Relaxed surfaces of Zr3N (Pnma)

Miller indices refer to the conventional cell with roughly a = 6.2 Å, b = 42.1 Å, c = 5.7 Å. A slab's termination, or an adsorbate's site, needn't be the most stable one. Unless it was free, the lattice is the bulk crystal's, which may come from another functional.

A (010) slab (20 N and 60 Zr atoms), relaxed in r2SCAN with the first 62 atoms held:
80
Lattice="5.6508 0 0 0 6.1816 0 0 0 55.34" pbc="T T F"
Zr 3.691 2.359 11.728
Zr 4.785 5.449 11.728
Zr 0.982 1.461 13.171
Zr 1.844 4.552 13.171
N 2.822 2.608 13.803
N 0.004 5.699 13.803
Zr 3.814 0.676 14.432
Zr 4.663 3.767 14.432
Zr 1.964 2.849 15.89
Zr 0.861 5.94 15.89
Zr 4.665 1.938 17.339
Zr 3.811 5.028 17.339
N 0 0 17.972
N 2.825 3.091 17.972
Zr 1.84 1.153 18.605
Zr 0.985 4.244 18.605
Zr 4.79 0.241 20.054
Zr 3.687 3.332 20.054
Zr 0.988 2.415 21.511
Zr 1.837 5.505 21.511
N 5.647 0.483 22.14
N 2.829 3.573 22.14
Zr 3.807 1.63 22.772
Zr 4.669 4.721 22.772
Zr 0.866 0.732 24.215
Zr 1.959 3.823 24.215
Zr 4.653 2.892 25.665
Zr 3.823 5.983 25.665
N 5.615 0.968 26.334
N 2.861 4.059 26.334
Zr 1.793 2.173 26.897
Zr 1.033 5.264 26.897
Zr 4.704 1.111 28.443
Zr 3.773 4.202 28.443
Zr 1.793 2.173 29.99
Zr 1.033 5.264 29.99
N 5.615 0.968 30.552
N 2.861 4.059 30.552
Zr 4.653 2.892 31.221
Zr 3.823 5.983 31.221
Zr 0.866 0.732 32.671
Zr 1.959 3.823 32.671
Zr 3.807 1.63 34.115
Zr 4.669 4.721 34.115
N 5.647 0.483 34.746
N 2.829 3.573 34.746
Zr 0.988 2.415 35.376
Zr 1.837 5.505 35.376
Zr 4.79 0.241 36.833
Zr 3.687 3.332 36.833
Zr 1.84 1.153 38.282
Zr 0.985 4.244 38.282
N 0 0 38.915
N 2.825 3.091 38.915
Zr 4.665 1.938 39.548
Zr 3.811 5.028 39.548
Zr 1.964 2.849 40.997
Zr 0.861 5.94 40.997
Zr 3.814 0.676 42.454
Zr 4.663 3.767 42.454
N 2.822 2.608 43.084
N 0.004 5.699 43.084
Zr 1.802 1.949 7.747
Zr 1.024 5.04 7.747
Zr 4.697 0.951 9.018
Zr 3.779 4.042 9.018
N 2.842 2.119 9.619
N 5.634 5.21 9.619
Zr 1.851 0.205 10.299
Zr 0.974 3.296 10.299
Zr 0.982 1.447 43.744
Zr 1.844 4.538 43.744
Zr 3.704 2.359 45.133
Zr 4.772 5.45 45.133
Zr 1.853 0.166 46.705
Zr 0.973 3.257 46.705
N 2.828 2.168 47.318
N 5.648 5.259 47.318
Zr 4.588 0.956 47.763
Zr 3.889 4.047 47.763

A (120) slab (40 N and 120 Zr atoms), relaxed in r2SCAN with the first 60 atoms held:
160
Lattice="5.6508 0 0 0 43.673 0 0 0 26.8574" pbc="T T F"
Zr 4.79 1.571 11.285
Zr 0.998 11.81 11.441
Zr 1.84 26.27 11.391
Zr 4.785 19.141 11.53
Zr 3.773 36.569 11.53
Zr 1.84 3.219 11.75
N 2.822 8.236 11.786
Zr 3.858 13.195 11.782
Zr 0.988 29.414 11.778
N 0.036 17.042 11.903
N 2.861 34.506 11.99
Zr 4.665 4.655 12.144
Zr 3.814 22.133 12.115
Zr 1.033 38.353 12.111
N 5.647 43.311 12.107
Zr 0.947 14.979 12.363
Zr 1.959 32.407 12.364
Zr 4.665 25.278 12.502
Zr 3.823 39.738 12.452
Zr 1.964 6.303 12.608
N 2.829 30.346 12.712
Zr 1.828 18.014 12.833
Zr 0.866 41.392 12.934
Zr 1.033 35.386 12.987
Zr 4.663 7.961 13.075
N 0.036 12.996 13.097
Zr 3.687 28.277 13.071
Zr 0.982 21.146 13.224
N 2.825 4.375 13.429
N 2.825 26.211 13.429
Zr 3.807 43.03 13.386
Zr 1.844 9.392 13.471
Zr 4.669 31.276 13.633
Zr 0.988 0.789 13.782
Zr 1.964 24.146 13.787
N 5.615 39.426 13.76
Zr 4.785 11.031 13.923
Zr 4.618 17.036 13.871
Zr 3.823 34.409 14.024
N 2.822 22.076 14.146
Zr 3.687 2.446 14.25
Zr 1.828 12.685 14.406
Zr 0.985 27.145 14.356
Zr 3.691 20.016 14.494
Zr 4.704 37.444 14.494
Zr 0.985 4.094 14.714
Zr 4.618 14.069 14.747
Zr 1.837 30.289 14.743
N 0.004 9.111 14.75
N 2.789 17.916 14.868
N 5.615 35.381 14.954
N 2.829 0.513 15.072
Zr 3.811 5.53 15.108
Zr 4.663 23.008 15.079
Zr 1.793 39.228 15.075
Zr 1.878 15.854 15.328
Zr 0.866 33.282 15.328
Zr 4.653 40.613 15.416
Zr 3.811 26.153 15.466
Zr 0.861 7.178 15.572
Zr 1.731 7.76 7.787
Zr 2.017 21.985 7.85
Zr 4.826 29.43 7.893
Zr 4.35 15.311 8.086
Zr 1.123 42.784 8.081
Zr 4.798 9.303 8.168
N 3.125 20.236 8.256
Zr 3.983 32.553 8.314
N 0 37.464 8.266
Zr 3.671 0.69 8.493
Zr 1.882 10.976 8.473
Zr 0.717 25.476 8.468
Zr 3.61 18.225 8.597
N 1.918 23.875 8.591
Zr 4.847 35.646 8.715
Zr 0.896 2.299 8.839
N 5.64 7.339 8.816
N 2.665 16.158 8.912
Zr 4.636 12.436 8.968
N 0.052 33.577 8.954
Zr 1.946 28.438 9.051
Zr 1.876 37.486 9.118
N 2.841 42.383 9.141
Zr 4.736 21.218 9.189
Zr 3.801 3.839 9.287
Zr 0.859 31.538 9.406
Zr 1.836 14.107 9.49
Zr 4.729 38.85 9.472
Zr 3.727 24.3 9.607
Zr 0.837 5.434 9.67
Zr 0.914 17.132 9.838
N 0.063 29.492 9.772
Zr 3.813 7.079 10.045
Zr 1.859 34.482 9.965
Zr 1.976 40.517 10.033
N 2.784 12.152 10.133
Zr 4.814 27.432 10.159
Zr 1.866 20.155 10.274
N 5.644 25.302 10.438
Zr 4.68 42.171 10.357
N 5.643 3.501 10.475
Zr 1.006 8.585 10.542
Zr 0.883 23.206 10.681
Zr 3.83 30.414 10.673
N 2.882 38.541 10.813
Zr 3.662 10.177 10.934
Zr 1.81 43.649 10.858
Zr 3.844 16.17 10.959
Zr 4.652 33.514 11.109
N 0.037 21.171 11.217
N 5.616 31.264 15.629
Zr 1.005 18.91 15.744
Zr 1.803 36.237 15.912
Zr 1.997 42.238 15.921
Zr 3.81 8.798 15.971
N 2.762 13.889 16.044
Zr 4.776 29.182 16.053
Zr 1.817 22.033 16.187
Zr 4.649 0.148 16.298
N 0.021 5.256 16.396
N 0.02 27.129 16.434
Zr 0.958 10.26 16.485
Zr 3.784 32.217 16.584
N 2.869 40.255 16.728
Zr 1.849 1.644 16.82
Zr 3.665 11.921 16.808
Zr 0.815 25.033 16.778
Zr 3.799 17.941 16.888
Zr 4.735 35.252 17.023
N 5.595 22.943 17.095
Zr 4.824 3.286 17.164
Zr 1.91 28.162 17.217
Zr 0.918 13.582 17.384
Zr 4.797 20.879 17.443
Zr 3.81 38.289 17.373
Zr 0.879 31.126 17.638
Zr 1.902 4.95 17.685
N 2.788 10.034 17.694
Zr 3.771 14.945 17.742
Zr 3.708 23.948 17.805
N 5.609 18.852 17.897
Zr 1.011 39.958 17.887
N 0.006 1.397 18.029
N 2.977 36.203 17.951
Zr 4.733 6.493 18.06
Zr 0.806 16.781 18.142
Zr 2.061 34.102 18.249
Zr 4.705 27.017 18.31
Zr 3.766 41.415 18.39
Zr 1.687 19.883 18.533
Zr 2.041 8.029 18.556
N 5.645 14.967 18.594
N 2.593 32.016 18.585
Zr 4.506 9.703 18.744
Zr 0.84 43.099 18.686
Zr 1.308 37.05 18.784
N 2.894 6.229 18.935
Zr 3.649 30.304 18.929
Zr 0.832 22.939 18.982
Zr 3.921 0.955 19.059

A (011) slab (40 N and 120 Zr atoms), relaxed in r2SCAN:
160
Lattice="6.1816 0 0 0 42.266 0 0 0 26.2471" pbc="T T F"
Zr 3.947 5.852 7.683
Zr 2.205 8.46 7.934
Zr 0.825 29.479 7.924
Zr 2.27 35.594 8.04
N 3.198 3.976 8.106
Zr 2.467 17.18 8.07
Zr 0.703 38.103 8.113
Zr 2.193 11.477 8.318
Zr 3.919 19.817 8.412
Zr 1.123 32.731 8.368
Zr 5.188 41.1 8.366
Zr 3.246 1.884 8.63
N 4.073 7.849 8.628
Zr 5.702 22.32 8.697
Zr 5.563 35.39 8.739
Zr 3.618 14.251 8.763
N 5.305 29.188 8.838
N 3.519 42.065 8.814
Zr 5.351 16.912 8.972
Zr 3.777 38.132 8.996
Zr 1.4 4.402 9.109
N 4.056 12.097 9.088
Zr 1.756 25.593 9.096
N 5.437 33.234 9.237
N 0.417 24.007 9.315
Zr 1.91 40.868 9.349
Zr 0.981 19.601 9.389
Zr 3.455 28.345 9.509
Zr 5.974 7.181 9.598
Zr 4.307 9.877 9.681
Zr 2.703 22.431 9.681
Zr 0.185 1.472 9.773
N 3.367 16.177 9.761
N 5.707 37.391 9.797
Zr 4.706 25.101 9.937
Zr 5.209 31.103 9.95
Zr 4.559 4.206 10.056
Zr 5.97 12.607 10.184
N 6.096 41.52 10.24
N 2.945 20.297 10.295
Zr 3.494 33.691 10.3
Zr 0.377 28.055 10.42
Zr 2.865 6.969 10.466
Zr 1.418 15.487 10.666
N 2.728 24.5 10.742
N 0.342 3.422 10.822
Zr 1.193 9.73 10.804
Zr 2.075 30.881 10.835
Zr 1.448 36.688 10.785
Zr 3.211 18.122 10.9
Zr 5.875 39.34 10.928
Zr 2.859 12.468 11.11
Zr 0.427 33.695 11.193
Zr 4.076 42.02 11.244
Zr 4.918 20.776 11.343
N 2.305 28.643 11.411
N 0.918 7.541 11.474
Zr 4.556 15.313 11.523
Zr 0.724 23.767 11.644
Zr 4.563 36.528 11.562
Zr 2.29 2.694 11.753
N 0.905 11.718 11.93
Zr 0.611 5.345 12.012
Zr 2.543 26.426 11.97
N 2.306 32.881 12.032
Zr 2.799 39.202 12.049
Zr 0.097 18.01 12.05
Zr 1.825 20.69 12.224
Zr 1.012 41.91 12.211
Zr 5.164 7.971 12.532
Zr 3.802 23.575 12.506
Zr 4.182 29.087 12.502
Zr 5.383 2.515 12.582
N 0.338 15.838 12.588
N 2.672 37.033 12.683
Zr 5.164 11.021 12.863
Zr 5.582 26.282 13.021
Zr 4.188 32.168 12.951
Zr 0.634 13.663 13.069
N 2.994 41.188 13.076
Zr 3.725 5.204 13.178
N 6.085 19.944 13.171
Zr 2.492 34.85 13.226
Zr 1.097 28.965 13.296
Zr 2.073 7.845 13.384
N 5.763 24.099 13.564
N 3.428 3.029 13.659
Zr 2.073 10.896 13.715
Zr 2.292 16.351 13.665
Zr 1.091 32.046 13.745
Zr 0.712 37.557 13.741
Zr 4.103 19.222 14.036
Zr 4.916 40.442 14.023
Zr 3.187 0.856 14.197
Zr 3.701 13.522 14.236
Zr 5.89 21.93 14.198
N 5.397 28.252 14.215
N 3.996 7.149 14.317
Zr 5.634 34.706 14.277
Zr 5.381 16.173 14.494
Zr 3.815 37.366 14.603
Zr 1.466 3.553 14.725
Zr 1.472 24.605 14.685
N 4.009 11.325 14.773
N 5.395 32.489 14.837
Zr 1.828 40.356 14.904
Zr 0.985 19.112 15.003
Zr 5.95 6.399 15.137
Zr 3.517 27.438 15.054
Zr 0.12 0.745 15.348
Zr 2.784 21.792 15.32
Zr 4.284 9.136 15.443
N 3.433 15.445 15.425
Zr 5.166 30.251 15.412
Zr 4.539 24.444 15.462
N 5.819 36.632 15.505
Zr 4.508 3.379 15.581
Zr 5.956 11.897 15.781
Zr 3.468 33.077 15.827
Zr 0.403 27.442 15.947
N 3.005 19.613 16.007
N 6.036 40.835 15.952
Zr 2.879 6.26 16.063
Zr 1.468 14.661 16.191
Zr 2.118 30.029 16.297
Zr 1.615 36.032 16.31
N 0.276 2.69 16.486
Zr 3.276 17.395 16.474
N 2.616 23.741 16.45
Zr 1.216 8.99 16.566
Zr 2.883 11.685 16.65
Zr 5.794 38.701 16.566
Zr 0.364 32.788 16.738
Zr 5.001 20.264 16.898
N 3.508 37.126 16.932
Zr 4.071 41.532 16.858
N 2.346 27.899 17.011
Zr 4.49 14.464 17.138
N 0.965 6.77 17.159
Zr 4.847 35.54 17.151
Zr 2.26 1.954 17.276
Zr 0.686 23.001 17.251
N 0.428 19.068 17.433
N 2.214 31.945 17.409
Zr 0.527 4.615 17.484
Zr 2.472 25.742 17.509
Zr 2.611 38.813 17.55
N 0.982 11.018 17.619
Zr 0.156 16.982 17.617
Zr 0.828 41.316 17.835
Zr 5.284 7.389 17.93
Zr 2.097 20.032 17.881
Zr 4.214 28.402 17.879
N 0.107 14.89 18.141
Zr 3.794 23.029 18.134
Zr 5.557 1.687 18.177
Zr 5.361 25.539 18.207
Zr 5.296 10.407 18.313
Zr 3.915 31.654 18.323
Zr 0.856 13.015 18.564

A (100) slab (40 N and 120 Zr atoms), relaxed in r2SCAN:
160
Lattice="5.6508 0 0 0 41.8866 0 0 0 27.3631" pbc="T T F"
Zr 2.074 13.179 7.646
Zr 2.067 7.645 7.696
N 5.602 21.599 7.716
Zr 4.683 23.373 7.826
Zr 4.704 39.4 7.985
Zr 3.642 17.322 8.121
N 5.4 25.464 8.161
N 5.4 37.495 8.24
Zr 3.674 3.382 8.284
Zr 0.678 27.367 8.33
Zr 4.808 12.026 8.432
Zr 0.684 35.55 8.419
Zr 4.806 8.821 8.466
Zr 1.789 21.749 8.607
N 0.106 29.459 8.677
N 0.124 33.471 8.713
Zr 4.929 31.458 8.808
Zr 1.967 41.195 8.811
Zr 0.894 15.912 8.972
Zr 0.917 4.886 9.078
Zr 4.626 20.441 9.207
Zr 1.993 10.418 9.276
Zr 3.698 25.991 9.327
N 2.914 12.538 9.44
Zr 3.705 36.907 9.443
N 2.913 8.302 9.48
Zr 4.71 0.574 9.616
Zr 3.684 6.11 9.745
Zr 3.669 14.735 9.695
N 2.764 16.837 9.89
Zr 0.956 24.619 9.872
Zr 1.781 29.946 9.909
Zr 1.787 32.946 9.938
N 2.786 4.045 10.021
Zr 0.999 38.319 10.02
Zr 1.914 18.934 10.154
Zr 1.985 1.961 10.379
N 2.807 20.987 10.465
Zr 4.615 28.673 10.469
Zr 4.616 34.203 10.522
Zr 1.084 7.668 10.632
Zr 1.087 13.189 10.581
N 2.861 41.806 10.697
Zr 3.637 23.09 10.787
Zr 3.695 39.742 10.953
Zr 4.66 17.46 11.066
N 2.764 25.156 11.149
Zr 4.669 3.458 11.221
Zr 3.906 11.994 11.342
N 2.785 37.698 11.278
Zr 3.902 8.875 11.373
Zr 1.858 27.245 11.427
Zr 1.866 35.613 11.517
Zr 0.966 21.581 11.64
N 2.848 29.314 11.745
Zr 1.845 16.188 11.842
N 2.854 33.54 11.791
Zr 3.8 31.426 11.862
Zr 1.006 41.217 11.852
Zr 1.87 4.741 11.972
Zr 4.603 25.758 12.332
Zr 1.001 10.447 12.375
Zr 3.805 20.311 12.371
N 0.065 12.577 12.512
Zr 4.633 37.068 12.457
Zr 3.834 0.597 12.613
N 0.069 8.329 12.551
Zr 4.801 14.706 12.702
Zr 4.815 6.21 12.805
Zr 0.998 29.885 12.947
N 0.021 16.791 12.989
Zr 1.774 24.497 13.029
Zr 1.002 32.949 12.978
N 0.053 4.129 13.127
Zr 1.797 38.327 13.172
Zr 0.877 18.868 13.277
Zr 0.895 2.048 13.465
N 5.636 20.925 13.575
Zr 3.799 28.641 13.624
Zr 1.852 7.698 13.739
Zr 1.847 13.237 13.681
Zr 3.804 34.181 13.682
N 0.015 41.868 13.788
Zr 4.756 22.992 13.898
Zr 4.774 39.811 14.086
Zr 3.854 17.384 14.191
N 5.598 25.072 14.236
Zr 3.877 3.553 14.334
Zr 4.653 8.942 14.416
Zr 4.649 12.006 14.385
N 5.629 37.735 14.374
Zr 0.835 27.153 14.558
Zr 0.85 35.649 14.661
Zr 1.817 21.54 14.751
N 5.582 29.272 14.812
Zr 1.018 16.125 14.906
N 5.586 33.52 14.851
Zr 1.048 4.814 15.031
Zr 4.65 31.391 14.989
Zr 1.845 41.254 14.992
Zr 3.781 25.685 15.391
Zr 1.851 10.483 15.501
Zr 4.644 20.274 15.511
Zr 3.806 37.131 15.521
N 2.803 8.37 15.618
N 2.797 12.597 15.572
Zr 4.685 0.638 15.723
Zr 3.785 14.67 15.846
Zr 3.793 6.301 15.936
Zr 1.748 29.818 15.99
Zr 1.745 32.937 16.022
N 2.865 16.755 16.085
Zr 0.982 24.401 16.142
N 2.887 4.212 16.214
Zr 0.991 38.403 16.297
Zr 1.956 18.799 16.41
Zr 2.014 2.147 16.576
N 2.79 20.863 16.666
Zr 4.567 28.612 16.732
Zr 1.035 13.259 16.841
Zr 4.564 34.133 16.782
N 2.844 0.044 16.898
Zr 1.036 7.729 16.895
Zr 3.666 22.904 16.985
Zr 3.737 39.878 17.209
Zr 4.652 17.376 17.344
N 2.865 24.988 17.343
Zr 3.863 12.002 17.425
Zr 4.695 3.676 17.491
Zr 3.869 9.002 17.454
N 2.887 37.781 17.474
Zr 1.966 27.053 17.618
Zr 0.941 21.517 17.747
Zr 1.982 35.678 17.668
Zr 1.946 15.963 17.92
N 2.738 29.245 17.883
N 2.736 33.481 17.923
Zr 1.953 5.048 18.036
Zr 3.658 31.362 18.087
Zr 1.025 41.384 18.156
Zr 4.733 25.829 18.285
Zr 4.757 36.856 18.391
Zr 0.722 10.515 18.555
Zr 3.683 20.252 18.552
N 5.545 8.516 18.687
N 5.527 12.527 18.65
Zr 3.862 0.806 18.756
Zr 4.967 14.606 18.944
Zr 0.845 29.765 18.897
Zr 0.843 32.969 18.931
Zr 4.973 6.424 19.033
N 0.251 16.552 19.123
Zr 1.976 24.325 19.079
N 0.251 4.521 19.203
Zr 2.008 38.265 19.242
Zr 0.946 18.456 19.378
Zr 0.968 2.429 19.537
N 0.049 0.656 19.647
Zr 3.583 28.589 19.667
Zr 3.577 34.122 19.717

A (010) slab (40 N and 120 Zr atoms), relaxed in r2SCAN:
160
Lattice="6.1816 0 0 0 11.3017 0 0 0 56.8866" pbc="T T F"
Zr 1.953 9.586 7.826
Zr 5.044 10.192 7.826
Zr 3.993 1.698 9.026
Zr 0.903 6.778 9.026
Zr 0.931 0.955 9.055
Zr 4.021 7.522 9.055
N 2.153 2.802 9.48
N 5.244 5.674 9.48
N 2.125 8.489 9.7
N 5.216 11.289 9.7
Zr 0.22 3.829 10.079
Zr 3.311 4.648 10.079
Zr 0.19 9.453 10.394
Zr 3.28 10.325 10.394
Zr 2.332 1.971 11.702
Zr 5.423 6.505 11.702
Zr 5.47 0.909 11.754
Zr 2.38 7.567 11.754
Zr 4.53 3.805 13.09
Zr 1.44 4.672 13.09
Zr 4.55 9.46 13.228
Zr 1.459 10.318 13.228
N 5.698 0.011 13.828
N 2.601 2.85 13.771
N 5.691 5.626 13.771
N 2.607 8.465 13.828
Zr 3.764 1.006 14.414
Zr 0.684 1.852 14.439
Zr 3.774 6.624 14.439
Zr 0.673 7.471 14.414
Zr 2.852 3.698 15.861
Zr 5.942 4.778 15.861
Zr 2.84 9.337 15.906
Zr 5.931 10.441 15.906
Zr 1.939 0.986 17.325
Zr 5.025 1.838 17.347
Zr 1.934 6.638 17.347
Zr 5.03 7.491 17.325
N 0.002 0.003 17.979
N 3.089 2.828 17.954
N 6.18 5.649 17.954
N 3.093 8.473 17.979
Zr 1.157 3.812 18.585
Zr 4.248 4.664 18.585
Zr 1.153 9.462 18.614
Zr 4.243 10.316 18.614
Zr 3.33 1.966 20.048
Zr 0.239 6.51 20.048
Zr 0.247 0.865 20.055
Zr 3.338 7.612 20.055
Zr 5.506 3.812 21.502
Zr 2.415 4.664 21.502
Zr 5.508 9.465 21.514
Zr 2.418 10.313 21.514
N 0.485 0.003 22.141
N 3.576 2.826 22.135
N 0.485 5.65 22.135
N 3.576 8.473 22.141
Zr 4.726 0.985 22.766
Zr 1.637 1.843 22.768
Zr 4.728 6.633 22.768
Zr 1.635 7.491 22.766
Zr 3.825 3.696 24.212
Zr 0.734 4.78 24.212
Zr 3.824 9.346 24.216
Zr 0.733 10.432 24.216
Zr 2.888 1 25.664
Zr 5.978 1.826 25.666
Zr 2.888 6.651 25.666
Zr 5.979 7.477 25.664
N 0.968 0.035 26.335
N 4.059 2.791 26.332
N 0.968 5.685 26.332
N 4.059 8.442 26.335
Zr 2.175 3.858 26.896
Zr 5.266 4.619 26.896
Zr 2.175 9.509 26.899
Zr 5.265 10.269 26.899
Zr 1.111 0.95 28.444
Zr 4.202 1.876 28.443
Zr 1.111 6.601 28.443
Zr 4.202 7.526 28.444
Zr 2.175 3.858 29.988
Zr 5.265 4.618 29.988
Zr 2.175 9.509 29.99
Zr 5.266 10.269 29.99
N 0.968 0.034 30.554
N 4.059 2.791 30.552
N 0.968 5.685 30.552
N 4.059 8.442 30.554
Zr 2.888 1 31.22
Zr 5.979 1.826 31.222
Zr 2.888 6.65 31.222
Zr 5.978 7.476 31.22
Zr 3.824 3.695 32.671
Zr 0.733 4.781 32.671
Zr 3.825 9.347 32.675
Zr 0.734 10.431 32.675
Zr 4.728 0.982 34.119
Zr 1.635 1.84 34.121
Zr 4.726 6.636 34.121
Zr 1.637 7.494 34.119
N 3.576 2.823 34.745
N 0.485 5.654 34.745
N 0.485 0 34.752
N 3.576 8.477 34.752
Zr 5.508 3.814 35.373
Zr 2.418 4.662 35.373
Zr 5.506 9.463 35.385
Zr 2.415 10.315 35.385
Zr 0.239 0.859 36.839
Zr 3.338 1.961 36.831
Zr 0.247 6.516 36.831
Zr 3.33 7.617 36.839
Zr 1.153 3.811 38.273
Zr 4.243 4.665 38.273
Zr 1.157 9.463 38.302
Zr 4.248 10.315 38.302
N 3.093 2.823 38.907
N 0.002 5.654 38.907
N 3.089 8.478 38.932
N 6.18 11.3 38.932
Zr 1.934 0.987 39.54
Zr 5.025 7.489 39.54
Zr 5.03 1.84 39.561
Zr 1.939 6.637 39.561
Zr 2.84 3.686 40.98
Zr 5.931 4.79 40.98
Zr 2.852 9.349 41.026
Zr 5.942 10.429 41.026
Zr 3.774 0.973 42.448
Zr 0.684 7.503 42.448
Zr 0.673 1.82 42.472
Zr 3.764 6.657 42.472
N 2.607 2.814 43.058
N 5.698 5.662 43.058
N 2.601 8.501 43.116
N 5.691 11.277 43.116
Zr 4.55 3.809 43.659
Zr 1.459 4.667 43.659
Zr 4.53 9.455 43.797
Zr 1.44 10.322 43.797
Zr 2.38 1.916 45.132
Zr 5.47 6.56 45.132
Zr 5.423 0.854 45.184
Zr 2.332 7.622 45.184
Zr 0.19 3.802 46.492
Zr 3.28 4.674 46.492
Zr 0.22 9.479 46.808
Zr 3.311 10.299 46.808
N 2.125 2.838 47.186
N 5.216 5.638 47.186
N 5.244 0.023 47.406
N 2.153 8.453 47.406
Zr 4.021 1.871 47.832
Zr 0.931 6.605 47.832
Zr 0.903 1.127 47.861
Zr 3.993 7.349 47.861
Zr 1.953 3.935 49.06
Zr 5.044 4.541 49.06
